Relaxed crystal structures

CaTiF6 (R-3), relaxed in r2SCAN:
{"group": "R-3", "cell": {"a": 5.612, "c": 14.326}, "sites": [["Ti", "3a", 0, 0, 0], ["Ca", "3b", 0, 0, 0.5], ["F", "18f", 0.2301, 0.3003, 0.0754]]}

TiP2S7 (Fdd2), relaxed in r2SCAN:
{"group": "Fdd2", "cell": {"a": 9.349, "b": 14.473, "c": 19.021}, "sites": [["Ti", "8a", 0, 0, 0], ["P", "16b", 0.1396, 0.073, 0.179], ["S", "16b", 0.187, 0.0003, 0.0907], ["S", "16b", 0.0627, 0.2034, 0.1687], ["S", "16b", 0.3179, 0.0884, 0.2378], ["S", "8a", 0, 0, 0.2472]]}

TiP2OS6 (Fdd2), relaxed in r2SCAN:
{"group": "Fdd2", "cell": {"a": 8.983, "b": 13.371, "c": 19.898}, "sites": [["Ti", "8a", 0, 0, 0], ["P", "16b", 0.1282, 0.0701, 0.1729], ["S", "16b", 0.1967, 0.0094, 0.0848], ["S", "16b", 0.0503, 0.2114, 0.1709], ["S", "16b", 0.2974, 0.0712, 0.2387], ["O", "8a", 0, 0, 0.2058]]}
